Relaxed structures from a DFT study of interstitial H near the interface of HfO2/SiO2 on Si0.75Ge0.25(001) strained to Si

They can include metastable forms and reference structures, such as a clean host or a free molecule. Learned potentials proposed many of the starting structures, and made any amorphous part.

A periodic cell (Ge22H5Hf33O130Si100, net moment 1 μB), relaxed in r2SCAN:
290
Lattice="10.8885 0 0 0 10.8885 0 1.0626 -0.3853 38.1647" pbc="T T T"
O 2.868 2.643 0.024
O 8.314 8.148 0.14
Si 4.037 3.767 0.202
Si 9.492 9.27 0.202
Si 1.565 1.708 0.318
Si 2.044 7.096 0.268
Si 4.07 9.428 0.291
Si 7.194 7.001 0.407
Si 7.508 1.816 0.488
Si 9.143 3.595 0.485
H 4.56 5.911 0.589
Si 3.28 5.6 1.519
Si 0.262 8.125 1.502
Ge 2.809 0.053 1.575
Si 8.542 0.071 1.632
Si 5.673 2.767 1.634
Ge 5.594 8.221 1.649
Ge 8.293 5.406 1.735
Ge 0.09 2.799 1.755
Si 4.289 1.374 2.957
Ge 1.612 4.253 2.969
Si 9.812 6.793 2.961
Si 1.514 9.513 2.991
Ge 7.041 9.648 2.971
Si 6.912 4.108 3.14
Si 9.789 1.324 3.166
Si 4.363 6.861 3.167
Ge 8.412 8.175 4.347
Si 5.625 0.053 4.384
Si 8.355 2.729 4.425
Ge 2.936 2.757 4.36
Si 0.221 5.521 4.425
Si 2.907 8.216 4.408
Si 0.26 -0.028 4.472
Si 5.663 5.488 4.536
Si 1.594 1.382 5.806
Si 6.983 1.387 5.76
Si 4.261 4.12 5.794
Si 9.748 4.111 5.776
Si 7.057 6.848 5.834
Si 1.562 6.862 5.773
Si 9.743 9.537 5.779
Si 4.296 9.567 5.784
Ge 8.358 0.018 7.143
Si 2.973 0.063 7.174
Si 0.214 2.744 7.162
Ge 5.619 2.736 7.152
Ge 2.909 5.493 7.173
Si 8.425 5.488 7.176
Si 5.665 8.206 7.176
Ge 11.068 8.165 7.18
Si 9.741 1.383 8.531
Ge 7.008 4.137 8.545
Ge 1.576 9.582 8.547
Si 4.3 1.389 8.595
Si 1.546 4.115 8.556
Si 4.321 6.832 8.553
Si 9.728 6.814 8.61
Si 7.013 9.55 8.571
Si 5.694 0.041 9.941
Si 11.041 0.015 9.917
Si 2.952 2.806 9.91
Ge 8.363 2.713 9.955
Si 5.637 5.481 9.951
Si 11.1 5.46 9.957
Ge 2.966 8.188 9.963
Si 8.363 8.196 9.953
Si 1.556 1.408 11.141
Si 9.705 4.125 11.293
Si 1.565 6.817 11.335
Si 6.987 6.842 11.298
Si 4.376 9.574 11.296
Si 7.005 1.355 11.403
Si 4.313 4.125 11.365
Si 9.699 9.555 11.36
Ge 2.959 0.116 12.517
Ge 11.058 2.67 12.554
Si 2.978 5.543 12.712
Ge 8.335 5.485 12.702
Si 11.098 8.189 12.69
Si 8.338 -0.014 12.806
Si 5.663 2.74 12.77
Ge 5.682 8.201 12.758
Ge 1.564 4.081 13.896
Si 1.647 9.603 13.884
Si 4.289 1.339 14.086
Si 9.77 1.327 14.075
Si 9.745 6.856 14.088
Si 6.986 4.11 14.169
Si 4.237 6.919 14.195
Ge 7.035 9.533 14.36
Si 2.64 2.508 15.24
Si 10.919 5.218 15.245
Si 0.545 0.181 15.309
Si 8.711 2.975 15.33
Si 3.257 8.775 15.363
Si 5.053 10.425 15.412
Si 5.838 5.763 15.457
Si 8.252 7.839 15.635
O 1.569 1.38 15.753
O 9.817 4.107 15.811
O 7.061 6.756 15.897
H 0.799 5.828 16.351
O 3.068 3.308 16.587
O 8.171 2.197 16.665
O 11.184 10.247 16.713
H 5.291 -0.029 16.82
O 2.468 8.647 16.831
O 5.113 5.41 16.876
O 8.897 8.077 17.131
Si 1.269 9.361 17.686
Si 2.592 3.379 18.13
O 6.47 3.548 18.055
Si 7.855 2.714 18.166
O 1.066 3.971 18.238
O 10.03 5.905 18.166
Si 5.311 4.652 18.281
Si 9.783 7.495 18.369
O 11.215 8.248 18.388
O 2.684 1.9 18.749
O 9.223 3.463 18.66
O 3.824 4.221 18.802
Si 10.5 4.485 18.813
O 1.957 10.263 18.841
O 7.448 1.494 19.12
O 5.947 5.578 19.45
Si 2.063 0.754 19.686
O 8.998 7.733 19.797
O 0.561 1.275 20.049
O 6.662 10.065 20.139
Si 7.527 0.541 20.41
O 10.726 4.73 20.384
O 9.123 0.25 20.599
O 2.924 0.563 21.035
Si 6.383 5.183 20.963
Si 10.385 1.026 21.214
O 7.827 4.524 21.233
Si 9.19 7.984 21.391
Hf 5.994 8.793 21.468
O 5.28 4.149 21.589
O 6.38 6.654 21.67
O 10.361 8.947 21.749
O 7.068 1.207 21.801
O 3.246 5.747 21.819
Hf 9.711 4.456 21.989
O 4.144 8.22 22.04
O 10.025 2.409 22.059
O 9.316 6.573 22.241
O 7.85 8.566 22.217
O 2.847 3.131 22.321
Si 3.884 4.355 22.346
O 1.544 7.687 22.306
O 11.042 0.273 22.493
Si 3.008 7.174 22.526
O 5.386 10.268 22.731
Hf 3.143 1.023 22.946
O 11.287 4.805 23.303
Hf 0.689 9.224 23.283
O 2.58 9.944 23.446
Hf 7.575 6.627 23.493
Hf 6.573 0.84 23.689
O 4.897 1.948 23.739
O 1.585 1.803 23.891
O 3.835 4.589 24.004
O 6.464 4.996 23.974
Hf 10.429 1.529 24.114
O 8.854 4.853 24.108
O 8.403 1.97 24.161
O 3.34 7.195 24.202
O 5.874 7.604 24.2
Hf 1.841 3.817 24.329
Hf 4.433 9.182 24.282
O 11.457 7.816 24.816
Hf 10.424 6.021 24.891
O 8.726 7.441 24.945
O 10.629 10.589 24.887
O 6.216 10.136 25.044
Hf 5.033 5.91 25.139
O 3.711 0.324 25.212
Hf 7.497 3.595 25.168
O 10.992 3.063 25.412
O 1.374 5.467 25.624
O 6.575 1.659 25.701
Hf 4.536 2.186 25.876
O 2.711 2.998 26.053
O 5.581 3.998 26.084
Hf 2.151 7.304 26.165
O 3.71 8.76 26.185
O 6.695 6.256 26.477
O 3.754 6.009 26.663
O 8.597 9.754 26.677
O 9.782 5.979 26.764
Hf 6.813 -0.26 26.91
Hf 8.292 7.571 26.939
Hf 10.515 10.406 26.942
O 1.448 0.761 26.999
O 1.273 9.105 27.022
O 7.989 3.741 27.061
Hf 3.013 10.46 27.058
O 9.916 1.439 27.184
Hf 0.931 2.701 27.309
O 4.685 0.874 27.506
O 6.488 8.8 27.707
Hf 6.502 4.899 28.046
O 1.94 6.889 28.226
O 9.965 7.927 28.177
O 7.26 1.117 28.343
O 10.382 3.897 28.355
Hf 8.87 2.479 28.532
O 2.233 3.775 28.471
O 4.897 3.652 28.605
Hf 3.372 5.455 28.648
O 8.013 6.157 28.704
Hf 9.946 5.837 28.906
O 5.218 6.371 29.002
O 2.76 9.708 29.02
O 10.611 10.317 29.024
Hf 0.824 8.494 29.131
Hf 5.591 1.864 29.354
O 0.912 1.85 29.495
Hf 5.763 8.31 29.539
O 7.29 3.451 29.557
O 5.405 10.467 29.809
O 3.72 1.491 30.044
Hf 2.345 2.95 30.349
O 11.061 6.916 30.267
O 9.268 1.861 30.427
O 2.896 5.092 30.533
O 7.38 8.194 30.519
Hf 10.889 0.471 30.735
Hf 3.602 10.346 30.668
O 9.525 4.648 30.887
O 4.395 8.451 31.032
O 0.903 9.341 31.038
O 5.841 2.479 31.39
Hf 7.918 3.22 31.55
O 1.933 0.837 31.745
O 1.041 3.667 31.803
Si 10.563 4.484 32.106
Si 7.703 8.384 32.09
O 3.488 3.357 32.218
O 7.062 4.902 32.23
Hf 11.155 7.848 32.294
O 9.873 0.072 32.428
O 2.383 7.187 32.402
O 9.162 7.819 32.358
O 7.454 9.929 32.473
Hf 2.5 5.161 32.61
Si 4.816 2.574 32.66
O 7.795 1.681 32.783
O 11.222 5.791 32.776
O 3.194 9.812 32.839
O 6.487 7.568 32.897
O 4.242 1.09 33.028
Si 8.402 0.224 33.077
Si 2.728 0.448 33.134
O 4.714 5.92 33.09
Hf 4.045 7.929 33.098
O 9.737 3.567 33.203
Si 6.363 5.917 33.24
O 5.419 3.287 33.997
O 11.196 8.703 34.084
O 1.895 0.747 34.448
O 2.431 5.17 34.573
O 8.267 0.043 34.703
O 7.174 5.827 34.654
Si 9.953 3.415 34.866
O 3.403 7.593 34.953
O 11.478 2.855 35.201
O 8.754 2.496 35.404
O 9.623 4.897 35.407
O 9.256 7.457 35.388
O 3.456 2.501 35.466
Si 5.085 2.745 35.514
Si 10.756 8.119 35.515
O 6.169 1.514 35.641
Si 1.922 1.924 35.574
Si 8.48 6.051 35.609
Si 2.435 6.429 35.586
Si 7.787 1.217 35.705
O 11.814 6.95 35.875
O 5.426 3.728 36.773
O 10.821 9.191 36.767
O 1.815 1.231 37.036
O 2.868 5.875 37.054
O 7.874 5.99 37.112
O 8.107 0.774 37.217
H 10.693 3.651 37.33
H 5.811 9.645 37.278
O 4 7.986 37.925

A periodic cell (Ge22H5Hf33O130Si100, net moment 1 μB), relaxed in r2SCAN:
290
Lattice="10.8885 0 0 0 10.8885 0 1.0626 -0.3853 38.1647" pbc="T T T"
O 2.97 2.92 0.055
Si 4.272 4.117 0.187
O 8.293 8.136 0.16
Si 9.457 9.268 0.197
Si 1.735 1.918 0.283
H 5.321 5.242 0.308
Si 1.995 7.028 0.325
Si 4.06 9.393 0.289
Si 7.176 6.964 0.369
Si 7.461 1.817 0.509
Si 9.131 3.567 0.486
Ge 2.836 0.115 1.528
Si 0.233 8.143 1.515
Si 8.494 0.057 1.641
Si 5.63 2.783 1.646
Ge 5.577 8.17 1.64
Ge 0.092 2.774 1.748
Ge 8.283 5.388 1.735
Si 3.015 5.458 1.71
Si 1.516 9.559 2.949
Si 4.295 1.374 2.959
Ge 1.499 4.233 3.043
Si 9.785 6.793 2.957
Ge 6.998 9.614 2.966
Si 6.901 4.087 3.141
Si 4.294 6.809 3.112
Si 9.772 1.309 3.151
Si 5.596 0.035 4.402
Ge 2.911 2.744 4.378
Si 8.346 2.726 4.43
Si 2.897 8.227 4.374
Ge 8.383 8.166 4.366
Si 0.248 -0.03 4.469
Si 0.146 5.519 4.484
Si 5.635 5.485 4.516
Si 1.572 1.376 5.817
Si 6.972 1.373 5.751
Si 4.246 4.117 5.787
Si 9.702 4.099 5.815
Si 7.019 6.835 5.834
Si 1.548 6.871 5.754
Si 9.732 9.531 5.772
Si 4.267 9.552 5.792
Ge 8.345 0.01 7.151
Si 2.948 0.051 7.187
Ge 5.602 2.725 7.153
Si 11.084 2.74 7.182
Ge 2.889 5.492 7.171
Si 8.379 5.481 7.199
Si 5.64 8.198 7.186
Ge 11.054 8.161 7.187
Si 9.721 1.376 8.541
Si 4.281 1.381 8.596
Si 1.53 4.115 8.561
Ge 6.975 4.125 8.561
Si 4.299 6.824 8.559
Si 9.707 6.808 8.611
Si 6.995 9.542 8.573
Ge 1.554 9.575 8.559
Si 5.677 0.036 9.948
Si 11.02 0.009 9.933
Si 2.936 2.803 9.917
Ge 8.341 2.705 9.97
Si 5.61 5.472 9.969
Si 11.08 5.456 9.964
Ge 2.946 8.181 9.975
Si 8.345 8.191 9.96
Si 1.54 1.403 11.146
Si 9.687 4.12 11.299
Si 1.545 6.811 11.344
Si 6.97 6.835 11.303
Si 4.36 9.567 11.301
Si 6.985 1.347 11.414
Si 4.291 4.117 11.38
Si 9.678 9.549 11.371
Ge 2.943 0.111 12.526
Ge 11.043 2.664 12.564
Si 2.958 5.537 12.724
Ge 8.317 5.478 12.713
Si 11.079 8.184 12.7
Si 8.32 -0.02 12.819
Si 5.645 2.734 12.783
Ge 5.668 8.196 12.768
Ge 1.546 4.076 13.906
Si 1.631 9.598 13.891
Si 4.272 1.332 14.095
Si 9.755 1.321 14.082
Si 9.728 6.851 14.095
Si 6.969 4.104 14.18
Si 4.221 6.913 14.202
Ge 7.019 9.527 14.371
Si 0.53 0.176 15.32
Si 2.625 2.504 15.251
Si 8.697 2.968 15.34
Si 10.903 5.215 15.256
Si 3.241 8.769 15.371
Si 5.037 10.42 15.423
Si 5.822 5.758 15.467
Si 8.238 7.833 15.646
O 1.552 1.377 15.76
O 9.801 4.103 15.817
O 7.047 6.751 15.902
H 0.785 5.828 16.357
O 3.059 3.304 16.592
O 8.162 2.187 16.672
O 11.171 10.239 16.721
H 5.275 -0.036 16.83
O 2.454 8.64 16.836
O 5.097 5.408 16.884
O 8.887 8.071 17.137
Si 1.258 9.356 17.696
O 6.464 3.549 18.05
Si 2.585 3.375 18.139
Si 7.846 2.711 18.173
O 1.058 3.967 18.239
O 10.02 5.899 18.168
Si 5.304 4.65 18.29
Si 9.773 7.488 18.377
O 11.205 8.241 18.394
O 9.217 3.458 18.661
O 2.679 1.893 18.751
O 3.817 4.215 18.809
Si 10.493 4.48 18.82
O 1.951 10.259 18.844
O 7.433 1.494 19.126
O 5.944 5.575 19.454
Si 2.06 0.749 19.694
O 8.988 7.728 19.801
O 0.559 1.272 20.054
O 6.661 10.06 20.141
Si 7.524 0.536 20.413
O 10.724 4.728 20.388
O 9.122 0.252 20.59
O 2.924 0.557 21.038
Si 6.388 5.183 20.967
Si 10.381 1.025 21.218
O 7.831 4.52 21.228
Si 9.191 7.984 21.395
Hf 5.995 8.792 21.477
O 5.284 4.148 21.591
O 6.388 6.655 21.67
O 10.367 8.943 21.739
O 7.071 1.202 21.804
O 3.249 5.744 21.818
Hf 9.711 4.453 21.997
O 4.144 8.216 22.03
O 10.024 2.409 22.06
O 9.317 6.572 22.243
O 7.855 8.569 22.224
O 2.853 3.127 22.321
Si 3.888 4.353 22.348
O 1.546 7.682 22.306
O 11.031 0.268 22.496
Si 3.01 7.172 22.525
O 5.381 10.27 22.734
Hf 3.149 1.018 22.951
O 11.292 4.804 23.302
Hf 0.69 9.22 23.283
O 2.58 9.939 23.445
Hf 7.58 6.63 23.5
Hf 6.577 0.837 23.695
O 4.903 1.949 23.74
O 1.587 1.798 23.887
O 3.838 4.589 24.005
O 6.469 4.998 23.971
Hf 10.432 1.523 24.122
O 8.859 4.852 24.107
O 8.407 1.967 24.161
O 3.345 7.196 24.2
O 5.876 7.607 24.196
Hf 1.844 3.814 24.328
Hf 4.433 9.183 24.286
O 11.462 7.813 24.817
Hf 10.43 6.019 24.893
O 8.734 7.442 24.947
O 10.636 10.583 24.89
O 6.221 10.133 25.044
Hf 5.038 5.91 25.14
O 3.716 0.321 25.207
Hf 7.499 3.593 25.166
O 11 3.062 25.411
O 1.382 5.466 25.622
O 6.58 1.657 25.7
Hf 4.541 2.185 25.874
O 2.716 2.995 26.05
O 5.585 3.997 26.08
Hf 2.157 7.302 26.166
O 3.716 8.759 26.187
O 6.703 6.255 26.473
O 3.761 6.01 26.662
O 8.603 9.753 26.677
O 9.791 5.979 26.765
Hf 6.818 -0.264 26.911
Hf 8.3 7.571 26.943
Hf 10.521 10.402 26.946
O 1.456 0.76 26.999
O 1.282 9.104 27.022
O 7.997 3.743 27.054
Hf 3.018 10.458 27.063
O 9.924 1.436 27.176
Hf 0.94 2.7 27.311
O 4.692 0.871 27.5
O 6.494 8.797 27.708
Hf 6.512 4.901 28.048
O 1.948 6.89 28.224
O 9.975 7.929 28.175
O 7.269 1.114 28.338
O 10.39 3.897 28.349
Hf 8.878 2.478 28.524
O 2.242 3.778 28.467
O 4.904 3.656 28.603
Hf 3.383 5.458 28.65
O 8.024 6.16 28.702
Hf 9.957 5.836 28.909
O 5.229 6.374 29.002
O 2.77 9.709 29.023
O 10.62 10.318 29.025
Hf 0.835 8.495 29.131
Hf 5.597 1.861 29.345
O 0.921 1.853 29.494
O 7.304 3.454 29.544
Hf 5.773 8.315 29.545
O 5.412 10.468 29.805
O 3.724 1.49 30.034
Hf 2.355 2.954 30.347
O 11.073 6.918 30.266
O 9.277 1.863 30.419
O 2.898 5.1 30.532
O 7.399 8.213 30.513
Hf 10.9 0.472 30.736
Hf 3.612 10.349 30.676
O 9.546 4.65 30.875
O 4.407 8.457 31.04
O 0.917 9.342 31.037
O 5.86 2.462 31.363
Hf 7.932 3.218 31.54
O 1.937 0.834 31.75
O 1.058 3.665 31.807
Si 10.579 4.486 32.098
Si 7.718 8.392 32.087
O 3.509 3.356 32.199
O 7.062 4.913 32.173
Hf 11.173 7.85 32.295
O 9.883 0.077 32.426
O 2.399 7.187 32.416
O 9.179 7.829 32.354
O 7.466 9.933 32.485
Si 4.835 2.561 32.634
Hf 2.523 5.159 32.617
O 7.809 1.686 32.779
O 11.237 5.793 32.77
O 6.495 7.57 32.878
O 3.195 9.806 32.851
O 4.254 1.076 32.99
Si 8.415 0.23 33.083
Si 2.736 0.446 33.139
O 4.725 5.919 33.082
Hf 4.06 7.93 33.112
O 9.744 3.568 33.187
Si 6.378 5.914 33.206
O 5.467 3.28 33.943
O 11.233 8.729 34.075
O 1.922 0.754 34.464
O 2.44 5.184 34.579
O 7.226 5.822 34.595
O 8.289 0.058 34.709
Si 9.977 3.421 34.851
O 3.442 7.585 34.977
O 11.506 2.872 35.178
O 9.29 7.473 35.335
O 3.493 2.536 35.39
O 8.783 2.506 35.407
O 9.668 4.911 35.378
Si 5.122 2.784 35.48
Si 10.78 8.142 35.501
O 6.186 1.531 35.62
Si 1.969 1.97 35.553
Si 8.522 6.063 35.553
Si 2.454 6.432 35.605
Si 7.798 1.236 35.704
O 11.842 6.984 35.88
O 5.463 3.814 36.658
O 10.801 9.199 36.769
O 1.917 1.35 37.048
O 7.916 6.024 37.045
O 2.845 5.856 37.08
O 8.098 0.79 37.221
H 5.761 9.548 37.226
H 10.671 3.622 37.326
O 4.006 7.894 38.03

A periodic cell (Ge22H5Hf33O130Si100, charge -1), relaxed in r2SCAN:
290
Lattice="10.8885 0 0 0 10.8885 0 1.0626 -0.3853 38.1647" pbc="T T T"
O 2.82 2.769 0.061
O 8.308 8.16 0.133
Si 8.618 3.71 0.183
Si 4.044 3.838 0.243
Si 9.495 9.267 0.224
Si 2.015 7.044 0.327
Si 4.021 9.441 0.313
Si 1.506 1.841 0.381
Si 7.15 7.055 0.42
Si 7.459 1.698 0.515
Ge 2.75 0.101 1.549
Si 0.25 8.116 1.517
Si 5.648 2.718 1.624
Ge 10.808 2.984 1.645
Si 8.56 0.035 1.667
Ge 8.241 5.433 1.724
Si 3.082 5.485 1.667
Ge 5.562 8.256 1.657
Si 4.276 1.343 2.963
Ge 1.57 4.138 2.995
Si 9.817 6.744 2.958
Si 1.512 9.52 2.985
Ge 7.061 9.608 2.999
Si 9.84 1.381 3.105
Si 6.902 4.076 3.116
Si 4.346 6.814 3.112
Si 0.243 -0.019 4.448
Si 5.632 0.028 4.385
Ge 2.955 2.723 4.389
Si 8.364 2.709 4.396
Si 0.235 5.47 4.423
Ge 8.426 8.126 4.358
Si 2.913 8.195 4.375
Si 5.653 5.461 4.512
Si 6.99 1.379 5.745
Si 1.592 1.356 5.809
Si 4.27 4.101 5.802
Si 9.74 4.087 5.77
Si 1.564 6.845 5.754
Si 7.049 6.811 5.827
Si 4.296 9.538 5.774
Si 9.75 9.527 5.763
Ge 8.359 0.001 7.131
Si 2.973 0.035 7.169
Si 0.211 2.724 7.159
Ge 5.631 2.719 7.154
Ge 2.906 5.477 7.165
Si 8.423 5.461 7.174
Si 5.665 8.182 7.169
Ge 11.074 8.153 7.166
Si 9.743 1.36 8.528
Si 4.323 6.809 8.55
Ge 1.581 9.558 8.547
Si 4.303 1.368 8.586
Si 1.545 4.098 8.551
Ge 7.017 4.112 8.552
Si 9.733 6.798 8.598
Si 7.015 9.531 8.561
Si 5.697 0.022 9.937
Si 11.046 -0.005 9.915
Si 2.954 2.787 9.903
Si 5.642 5.46 9.95
Si 8.368 8.18 9.945
Ge 8.371 2.689 9.959
Si 11.102 5.444 9.953
Ge 2.971 8.167 9.962
Si 1.56 1.391 11.139
Si 9.712 4.108 11.292
Si 1.569 6.799 11.335
Si 6.992 6.825 11.293
Si 4.379 9.557 11.294
Si 7.008 1.335 11.404
Si 4.316 4.106 11.363
Si 9.703 9.538 11.358
Ge 2.964 0.101 12.518
Ge 11.066 2.655 12.556
Si 2.984 5.525 12.713
Ge 8.34 5.47 12.7
Si 11.103 8.174 12.69
Si 8.344 -0.03 12.808
Si 5.666 2.724 12.77
Ge 5.688 8.185 12.756
Ge 1.571 4.066 13.902
Si 1.651 9.589 13.888
Si 4.293 1.324 14.088
Si 9.775 1.315 14.078
Si 9.749 6.842 14.089
Si 6.99 4.096 14.169
Si 4.243 6.904 14.197
Ge 7.04 9.516 14.36
Si 2.647 2.493 15.246
Si 10.923 5.204 15.246
Si 0.551 0.17 15.312
Si 8.716 2.964 15.333
Si 3.263 8.762 15.366
Si 5.059 10.41 15.414
Si 5.846 5.75 15.458
Si 8.256 7.825 15.636
O 1.576 1.367 15.766
O 9.821 4.095 15.823
O 7.069 6.74 15.912
H 0.797 5.815 16.357
O 3.075 3.289 16.599
O 8.176 2.192 16.676
O 11.189 10.24 16.723
H 5.292 -0.048 16.824
O 2.478 8.643 16.843
O 5.123 5.396 16.882
O 8.903 8.067 17.138
Si 1.277 9.357 17.692
Si 2.6 3.371 18.138
O 6.477 3.54 18.081
Si 7.864 2.708 18.174
O 10.036 5.901 18.185
O 1.074 3.964 18.253
Si 5.317 4.647 18.289
Si 9.79 7.492 18.374
O 11.222 8.244 18.398
O 9.231 3.457 18.675
O 2.688 1.897 18.773
O 3.83 4.215 18.811
Si 10.508 4.479 18.824
O 1.96 10.257 18.855
O 7.462 1.487 19.132
O 5.948 5.576 19.461
Si 2.064 0.747 19.701
O 9.007 7.735 19.807
O 0.562 1.267 20.067
O 6.665 10.065 20.157
Si 7.531 0.541 20.426
O 10.733 4.722 20.398
O 9.124 0.247 20.626
Si 6.388 5.184 20.973
O 2.922 0.558 21.054
Si 10.388 1.025 21.234
O 7.831 4.525 21.247
Si 9.198 7.985 21.4
Hf 5.998 8.793 21.487
O 5.283 4.153 21.604
O 6.386 6.655 21.681
O 7.067 1.211 21.814
O 3.249 5.749 21.833
O 10.367 8.947 21.765
Hf 9.717 4.456 22.002
O 4.145 8.222 22.043
O 10.03 2.41 22.077
O 7.858 8.566 22.229
O 2.853 3.132 22.337
O 9.322 6.573 22.252
O 1.547 7.688 22.324
Si 3.888 4.357 22.361
O 11.044 0.273 22.515
Si 3.012 7.178 22.54
O 5.389 10.271 22.748
Hf 3.147 1.024 22.963
O 11.292 4.805 23.318
Hf 0.692 9.226 23.302
Hf 7.583 6.63 23.506
O 2.584 9.944 23.463
Hf 6.577 0.844 23.705
O 4.902 1.952 23.754
O 1.589 1.805 23.906
O 3.838 4.594 24.018
O 6.47 5.002 23.985
Hf 10.434 1.529 24.138
O 8.859 4.857 24.122
O 8.407 1.971 24.175
O 3.348 7.202 24.214
O 5.879 7.611 24.207
Hf 1.845 3.819 24.347
Hf 4.438 9.188 24.301
O 11.462 7.819 24.833
Hf 10.429 6.024 24.907
O 10.633 10.589 24.908
O 8.73 7.445 24.959
O 6.221 10.141 25.061
O 3.716 0.328 25.225
Hf 7.5 3.598 25.181
Hf 5.039 5.915 25.152
O 10.999 3.065 25.43
O 1.381 5.471 25.637
O 6.58 1.664 25.714
Hf 4.541 2.188 25.896
O 2.717 3 26.069
O 5.586 4.003 26.092
Hf 2.157 7.307 26.184
O 3.715 8.764 26.201
O 6.7 6.261 26.487
O 3.759 6.014 26.673
O 8.598 9.76 26.695
O 9.792 5.987 26.779
Hf 6.813 -0.253 26.93
O 1.453 0.764 27.013
Hf 8.298 7.576 26.958
O 1.28 9.109 27.039
Hf 10.518 10.408 26.967
O 7.996 3.748 27.07
Hf 3.016 10.463 27.079
O 9.92 1.442 27.2
Hf 0.937 2.702 27.335
O 4.693 0.873 27.517
O 6.484 8.807 27.72
Hf 6.511 4.904 28.061
O 1.951 6.897 28.24
O 9.972 7.938 28.19
O 7.266 1.126 28.359
O 10.388 3.905 28.366
O 2.24 3.779 28.485
Hf 8.876 2.485 28.552
O 4.907 3.656 28.611
Hf 3.38 5.457 28.664
O 8.022 6.164 28.71
Hf 9.954 5.843 28.929
O 5.224 6.376 29.01
O 2.768 9.719 29.038
O 10.617 10.325 29.044
Hf 0.833 8.502 29.153
Hf 5.599 1.873 29.381
O 0.918 1.857 29.506
O 7.301 3.464 29.568
Hf 5.752 8.319 29.553
O 5.412 10.484 29.828
O 3.723 1.504 30.052
O 11.073 6.923 30.277
O 9.28 1.876 30.439
Hf 2.347 2.96 30.374
O 2.903 5.099 30.544
O 7.375 8.175 30.513
Hf 3.609 10.363 30.694
Hf 10.895 0.48 30.761
O 9.536 4.668 30.893
O 4.392 8.466 31.045
O 0.908 9.352 31.056
O 5.84 2.509 31.399
Hf 7.927 3.241 31.573
O 1.939 0.852 31.76
O 1.041 3.683 31.815
Si 10.564 4.5 32.124
Si 7.701 8.391 32.083
O 3.489 3.369 32.235
O 7.059 4.929 32.219
O 9.164 7.837 32.35
Hf 11.158 7.863 32.324
O 9.866 0.082 32.439
O 2.384 7.205 32.422
O 7.451 9.944 32.421
Hf 2.506 5.176 32.634
Si 4.824 2.596 32.682
O 7.788 1.686 32.771
O 11.226 5.807 32.791
O 6.486 7.587 32.899
O 3.198 9.831 32.855
O 4.256 1.101 33.02
Si 8.384 0.226 33.077
O 4.709 5.939 33.082
Hf 4.042 7.944 33.132
Si 2.738 0.471 33.156
O 9.725 3.588 33.208
Si 6.358 5.933 33.24
O 5.434 3.315 34.007
O 11.196 8.719 34.099
O 1.912 0.773 34.466
O 2.453 5.185 34.585
O 8.2 0.007 34.685
O 7.156 5.842 34.651
Si 9.959 3.414 34.888
O 3.411 7.596 34.979
O 11.511 2.899 35.163
O 8.816 2.4 35.357
O 9.564 4.888 35.413
O 9.263 7.453 35.368
O 3.477 2.533 35.456
Si 5.103 2.786 35.544
Si 10.754 8.122 35.533
O 6.18 1.55 35.647
Si 1.941 1.962 35.592
Si 8.451 6.07 35.626
Si 2.44 6.429 35.62
Si 7.784 1.187 35.72
O 11.813 6.946 35.861
O 5.435 3.774 36.792
O 10.831 9.187 36.78
O 1.833 1.281 37.046
O 2.849 5.86 37.081
O 7.798 6.106 37.103
O 8.071 0.687 37.213
H 10.671 3.503 37.268
H 5.74 9.611 37.263
H 8.387 3.696 37.594
O 4.025 7.9 37.998
